Relaxed structures: Fm-3m Li3Sb(100) on Fm-3m RbI(100)

5 cells of Li3Sb(100) on 4 of RbI(100), with [031] along [011]; the film is strained by +0.3% and +0.3% in the plane and −0.1% along its normal. The learned potential PET-MAD placed the film on the substrate, for up to three pairs of terminations. DFT then relaxed up to 6 Å on each side of the interface, with the rest of the substrate held and the rest of the film rigid, and the same atoms of each slab alone.

The interface (20 I, 105 Li, 20 Rb and 35 Sb atoms), relaxed in r2SCAN+rVV10:
180
Lattice="10.3452 0 0 0 10.3452 0 0 0 53.76" pbc="T T F"
Rb 0.001 0.005 7.146
Rb 5.174 0.005 7.146
I 2.586 2.59 7.121
I 7.758 2.59 7.121
Rb 0.001 5.177 7.146
Rb 5.174 5.177 7.146
I 2.586 7.763 7.121
I 7.758 7.763 7.121
I 5.168 0.002 10.791
I 10.34 0.002 10.791
Rb 2.597 2.596 10.784
Rb 7.77 2.596 10.784
I 5.168 5.175 10.791
I 10.34 5.175 10.791
Rb 2.597 7.769 10.784
Rb 7.77 7.769 10.784
Rb 0 0 14.449
Rb 5.173 0 14.449
I 2.586 2.586 14.449
I 7.759 2.586 14.449
Rb 0 5.173 14.449
Rb 5.173 5.173 14.449
I 2.586 7.759 14.449
I 7.759 7.759 14.449
Rb 2.562 2.579 17.996
Rb 7.739 7.748 17.973
I 5.153 -0.001 18.112
I 10.322 5.157 18.138
Rb 2.555 7.757 18.125
I 10.314 0.007 18.179
Rb 7.731 2.588 18.186
I 5.144 5.162 18.176
I 7.733 7.75 21.448
I 2.564 2.571 21.519
Rb 5.265 0.105 21.777
Rb 10.202 5.031 21.842
I 2.53 7.771 21.849
Rb 5.024 5.142 21.949
Rb 0.044 0.065 21.96
I 7.696 2.607 22.111
Li 7.692 7.798 24.164
Li 2.541 2.625 24.277
Li 0.958 7.134 24.265
Li 4.067 8.472 24.254
Li 8.271 1.117 24.611
Li 7.119 4.143 24.627
Sb 6.293 9.705 25.44
Sb 9.084 5.909 25.461
Sb 0.501 1.391 25.649
Sb 4.539 3.906 25.655
Li 3.338 0.266 25.99
Li 1.685 4.998 25.999
Li 5.265 6.71 26.038
Li 10.121 8.926 26.036
Sb 2.514 7.818 26.219
Li 5.703 1.676 27.035
Li 9.676 3.604 27.049
Li 7.69 7.818 27.241
Li 2.52 2.641 27.324
Li 8.698 0.608 27.356
Li 6.692 4.688 27.355
Li 0.39 6.769 27.546
Li 4.649 8.865 27.542
Li 3.569 5.681 27.657
Li 1.462 9.96 27.659
Sb 3.616 0.633 29.048
Li 0.37 1.773 29.002
Sb 7.689 2.643 29.002
Li 4.67 3.52 28.988
Sb 1.421 4.655 29.051
Li 8.716 5.694 29.101
Sb 5.702 6.766 29.059
Li 2.52 7.823 29.06
Sb 9.678 8.872 29.058
Li 6.667 9.944 29.109
Li 8.725 0.577 30.674
Li 5.621 1.611 30.674
Li 2.518 2.646 30.674
Li 9.759 3.68 30.674
Li 6.656 4.715 30.674
Li 3.552 5.749 30.674
Li 0.449 6.784 30.674
Li 7.69 7.818 30.674
Li 4.587 8.853 30.674
Li 1.483 9.887 30.674
Li 3.552 0.577 32.304
Sb 0.449 1.611 32.304
Li 7.69 2.646 32.304
Sb 4.587 3.68 32.304
Li 1.483 4.715 32.304
Sb 8.725 5.749 32.304
Li 5.621 6.784 32.304
Sb 2.518 7.818 32.304
Li 9.759 8.853 32.304
Sb 6.656 9.887 32.304
Li 8.725 0.577 33.934
Li 5.621 1.611 33.934
Li 2.518 2.646 33.934
Li 9.759 3.68 33.934
Li 6.656 4.715 33.934
Li 3.552 5.749 33.934
Li 0.449 6.784 33.934
Li 7.69 7.818 33.934
Li 4.587 8.853 33.934
Li 1.483 9.887 33.934
Sb 3.552 0.577 35.564
Li 0.449 1.611 35.564
Sb 7.69 2.646 35.564
Li 4.587 3.68 35.564
Sb 1.483 4.715 35.564
Li 8.725 5.749 35.564
Sb 5.621 6.784 35.564
Li 2.518 7.818 35.564
Sb 9.759 8.853 35.564
Li 6.656 9.887 35.564
Li 8.725 0.577 37.194
Li 5.621 1.611 37.194
Li 2.518 2.646 37.194
Li 9.759 3.68 37.194
Li 6.656 4.715 37.194
Li 3.552 5.749 37.194
Li 0.449 6.784 37.194
Li 7.69 7.818 37.194
Li 4.587 8.853 37.194
Li 1.483 9.887 37.194
Li 3.552 0.577 38.823
Sb 0.449 1.611 38.823
Li 7.69 2.646 38.823
Sb 4.587 3.68 38.823
Li 1.483 4.715 38.823
Sb 8.725 5.749 38.823
Li 5.621 6.784 38.823
Sb 2.518 7.818 38.823
Li 9.759 8.853 38.823
Sb 6.656 9.887 38.823
Li 8.725 0.577 40.453
Li 5.621 1.611 40.453
Li 2.518 2.646 40.453
Li 9.759 3.68 40.453
Li 6.656 4.715 40.453
Li 3.552 5.749 40.453
Li 0.449 6.784 40.453
Li 7.69 7.818 40.453
Li 4.587 8.853 40.453
Li 1.483 9.887 40.453
Sb 3.552 0.577 42.035
Sb 7.69 2.646 42.035
Sb 1.483 4.715 42.035
Sb 5.621 6.784 42.035
Sb 9.759 8.853 42.035
Li 0.447 1.609 42.059
Li 4.585 3.678 42.059
Li 8.723 5.747 42.059
Li 2.516 7.816 42.059
Li 6.654 9.885 42.059
Li 8.727 0.575 43.636
Li 2.519 2.644 43.636
Li 6.658 4.713 43.636
Li 0.451 6.782 43.636
Li 4.589 8.851 43.636
Li 5.621 1.617 43.675
Li 9.759 3.686 43.675
Li 3.552 5.755 43.675
Li 7.69 7.824 43.675
Li 1.483 9.893 43.675
Li 3.556 0.567 45.019
Li 7.694 2.636 45.019
Li 1.487 4.705 45.019
Li 5.625 6.774 45.019
Li 9.763 8.843 45.019
Sb 0.45 1.622 45.326
Sb 4.588 3.691 45.326
Sb 8.726 5.76 45.326
Sb 2.519 7.829 45.326
Sb 6.657 9.898 45.326
Li 8.742 0.561 46.705
Li 2.535 2.63 46.705
Li 6.673 4.699 46.705
Li 0.466 6.768 46.705
Li 4.604 8.837 46.705

The strained slab of Fm-3m Li3Sb(100) alone (105 Li and 35 Sb atoms), relaxed in r2SCAN+rVV10:
140
Lattice="10.3452 0 0 0 10.3452 0 0 0 35.84" pbc="T T F"
Li 2.539 2.622 6.728
Li 4.425 8.905 6.72
Li 0.689 6.73 6.751
Li 7.704 7.796 6.787
Li 8.591 1.1 7.027
Li 6.795 4.223 7.017
Sb 8.847 5.747 7.971
Sb 6.587 9.863 7.972
Sb 0.592 1.552 8.217
Sb 4.434 3.786 8.181
Sb 2.527 7.887 8.268
Li 10.202 9.109 8.328
Li 5.173 6.574 8.353
Li 3.445 0.573 8.501
Li 1.408 4.527 8.495
Li 5.791 1.727 9.545
Li 9.511 3.549 9.583
Li 7.698 7.814 9.697
Li 8.679 0.608 9.78
Li 6.689 4.684 9.768
Li 0.424 6.802 9.811
Li 4.643 8.856 9.829
Li 2.543 2.642 9.924
Li 3.418 5.715 9.939
Li 1.546 9.939 10.011
Li 0.351 1.722 11.392
Li 4.679 3.621 11.389
Sb 1.388 4.704 11.45
Sb 5.631 6.769 11.407
Li 2.53 7.827 11.444
Sb 9.73 8.864 11.418
Sb 3.636 0.59 11.456
Sb 7.672 2.643 11.459
Li 8.751 5.72 11.466
Li 6.634 9.935 11.475
Li 8.718 0.58 13.052
Li 5.614 1.615 13.052
Li 2.511 2.649 13.052
Li 9.752 3.684 13.052
Li 6.649 4.718 13.052
Li 3.545 5.753 13.052
Li 0.442 6.787 13.052
Li 7.683 7.822 13.052
Li 4.58 8.857 13.052
Li 1.476 9.891 13.052
Li 3.545 0.58 14.682
Sb 0.442 1.615 14.682
Li 7.683 2.649 14.682
Sb 4.58 3.684 14.682
Li 1.476 4.718 14.682
Sb 8.718 5.753 14.682
Li 5.614 6.787 14.682
Sb 2.511 7.822 14.682
Li 9.752 8.857 14.682
Sb 6.649 9.891 14.682
Li 8.718 0.58 16.311
Li 5.614 1.615 16.311
Li 2.511 2.649 16.311
Li 9.752 3.684 16.311
Li 6.649 4.718 16.311
Li 3.545 5.753 16.311
Li 0.442 6.787 16.311
Li 7.683 7.822 16.311
Li 4.58 8.857 16.311
Li 1.476 9.891 16.311
Sb 3.545 0.58 17.941
Li 0.442 1.615 17.941
Sb 7.683 2.649 17.941
Li 4.58 3.684 17.941
Sb 1.476 4.718 17.941
Li 8.718 5.753 17.941
Sb 5.614 6.787 17.941
Li 2.511 7.822 17.941
Sb 9.752 8.857 17.941
Li 6.649 9.891 17.941
Li 8.718 0.58 19.571
Li 5.614 1.615 19.571
Li 2.511 2.649 19.571
Li 9.752 3.684 19.571
Li 6.649 4.718 19.571
Li 3.545 5.753 19.571
Li 0.442 6.787 19.571
Li 7.683 7.822 19.571
Li 4.58 8.857 19.571
Li 1.476 9.891 19.571
Li 3.545 0.58 21.201
Sb 0.442 1.615 21.201
Li 7.683 2.649 21.201
Sb 4.58 3.684 21.201
Li 1.476 4.718 21.201
Sb 8.718 5.753 21.201
Li 5.614 6.787 21.201
Sb 2.511 7.822 21.201
Li 9.752 8.857 21.201
Sb 6.649 9.891 21.201
Li 8.718 0.58 22.831
Li 5.614 1.615 22.831
Li 2.511 2.649 22.831
Li 9.752 3.684 22.831
Li 6.649 4.718 22.831
Li 3.545 5.753 22.831
Li 0.442 6.787 22.831
Li 7.683 7.822 22.831
Li 4.58 8.857 22.831
Li 1.476 9.891 22.831
Sb 3.546 0.581 24.412
Li 0.44 1.612 24.437
Sb 7.684 2.65 24.412
Li 4.578 3.682 24.437
Sb 1.476 4.719 24.412
Li 8.716 5.751 24.437
Sb 5.615 6.788 24.412
Li 2.509 7.82 24.437
Sb 9.753 8.857 24.412
Li 6.647 9.889 24.437
Li 8.72 0.579 26.013
Li 2.513 2.648 26.013
Li 6.651 4.717 26.013
Li 0.444 6.786 26.013
Li 4.582 8.855 26.013
Li 5.614 1.621 26.052
Li 9.752 3.689 26.052
Li 3.545 5.759 26.052
Li 7.683 7.828 26.052
Li 1.476 9.897 26.052
Li 3.549 0.571 27.396
Li 7.687 2.64 27.396
Li 1.48 4.709 27.396
Li 5.618 6.778 27.396
Li 9.756 8.847 27.396
Sb 0.443 1.626 27.704
Sb 4.581 3.695 27.704
Sb 8.719 5.764 27.704
Sb 2.512 7.833 27.704
Sb 6.65 9.902 27.704
Li 8.736 0.565 29.082
Li 2.528 2.634 29.082
Li 6.666 4.703 29.082
Li 0.459 6.772 29.082
Li 4.597 8.841 29.082
